Relaxed structures: P63/mmc Mg(10-11) on I41/amd Mo2N(001)

3 cells of Mg(10-11) on 3 of Mo2N(001), with [2-1-1-3] along [110]; the film is strained by +2.3% and −4.5% in the plane and +1.0% along its normal. The learned potential PET-MAD placed the film on the substrate, for up to three pairs of terminations. DFT then relaxed up to 6 Å on each side of the interface, with the rest of the substrate held and the rest of the film rigid, and the same atoms of each slab alone.

The interface (Mg30Mo36N18), relaxed in r2SCAN+rVV10:
84
Lattice="4.2552 4.2552 0 -8.5105 4.2552 0 0 0 35.84" pbc="T T F"
N -0.026 2.052 6.776
N -4.282 6.308 6.776
N -0.026 6.308 6.776
Mo -2.152 2.256 7.071
Mo 2.103 2.256 7.071
Mo -4.269 4.224 7.118
Mo -0.014 4.224 7.118
Mo -2.152 6.512 7.071
Mo -4.269 8.479 7.118
Mo -6.406 4.263 8.827
Mo -2.151 4.263 8.827
Mo 2.104 4.263 8.827
Mo -0.03 2.08 8.945
Mo -4.285 6.335 8.945
Mo -0.03 6.335 8.945
N -2.166 2.107 9.067
N 2.089 2.107 9.067
N -2.166 6.362 9.067
Mo -0.034 0.022 10.872
Mo -4.289 4.278 10.872
Mo -0.034 4.278 10.872
N -6.433 4.256 10.953
N -2.178 4.256 10.953
N 2.077 4.256 10.953
Mo -2.111 2.131 11.137
Mo -6.366 6.386 11.137
Mo -2.11 6.386 11.137
Mo -4.262 2.133 12.762
Mo -0.019 2.13 12.762
Mo -4.266 6.386 12.768
Mo -6.368 4.249 13.04
Mo -2.113 4.248 13.044
N -8.493 4.256 12.991
N -4.238 4.257 12.99
N 0.016 4.257 12.985
Mo 2.143 4.253 13.041
N -4.249 2.129 14.827
N 0.006 2.128 14.824
N -4.246 6.386 14.835
Mo -2.124 2.133 14.953
Mo 2.127 2.136 14.965
Mo -2.117 6.384 14.982
Mo -8.477 4.26 15.117
Mo -4.23 4.256 15.114
Mo 0.037 4.258 15.105
Mo 0.06 2.163 16.907
Mo -6.364 4.259 16.855
Mo -2.109 4.253 16.87
Mo 2.17 4.274 16.863
Mo -4.228 6.369 16.915
Mo 0.015 6.368 16.911
N -2.094 2.137 16.993
N -6.343 6.395 17.014
N -2.101 6.388 17.039
Mg 0.054 0.059 18.967
Mg -4.339 4.154 19.023
Mg -2.041 2.259 19.131
Mg 0.139 4.295 19.108
Mg -2.213 6.215 19.2
Mg -6.273 6.396 19.182
Mg -4.362 2.232 21.5
Mg 2.569 4.778 21.512
Mg -7.108 3.722 21.593
Mg 0.762 2.38 21.832
Mg -1.882 3.964 21.75
Mg -4.64 5.505 21.811
Mg 0.52 4.702 23.961
Mg -2.317 6.12 23.961
Mg -5.154 7.538 23.961
Mg -1.026 2.058 24.369
Mg -3.863 3.477 24.369
Mg -6.7 4.895 24.369
Mg 1.338 2.907 26.399
Mg -1.498 4.325 26.399
Mg -4.335 5.743 26.399
Mg -0.25 0.284 26.821
Mg -3.087 1.702 26.821
Mg -5.924 3.12 26.821
Mg -0.674 2.534 28.889
Mg -3.511 3.952 28.889
Mg -6.347 5.371 28.889
Mg 1.906 4.192 29.242
Mg -0.93 5.611 29.242
Mg -3.767 7.029 29.242

The strained slab of P63/mmc Mg(10-11) alone (Mg30), relaxed in r2SCAN+rVV10:
30
Lattice="4.2552 4.2552 0 -8.5105 4.2552 0 0 0 24" pbc="T T F"
Mg 0.397 1.21 6.91
Mg -2.439 2.632 6.911
Mg -5.274 4.049 6.911
Mg 0.151 4.284 7.257
Mg -2.686 5.705 7.256
Mg -5.525 7.119 7.26
Mg 2.542 5.104 9.322
Mg -0.295 6.522 9.322
Mg -3.131 7.942 9.322
Mg 0.96 2.482 9.733
Mg -1.877 3.9 9.733
Mg -4.713 5.318 9.734
Mg 3.315 3.319 11.797
Mg 0.478 4.737 11.797
Mg -2.358 6.156 11.797
Mg -1.067 2.094 12.205
Mg -3.904 3.512 12.205
Mg -6.741 4.931 12.205
Mg 1.297 2.942 14.235
Mg -1.54 4.36 14.235
Mg -4.377 5.779 14.235
Mg -0.291 0.319 14.657
Mg -3.128 1.737 14.657
Mg -5.965 3.156 14.657
Mg -0.715 2.569 16.724
Mg -3.552 3.988 16.724
Mg -6.389 5.406 16.724
Mg 1.865 4.228 17.078
Mg -0.972 5.646 17.078
Mg -3.809 7.065 17.078
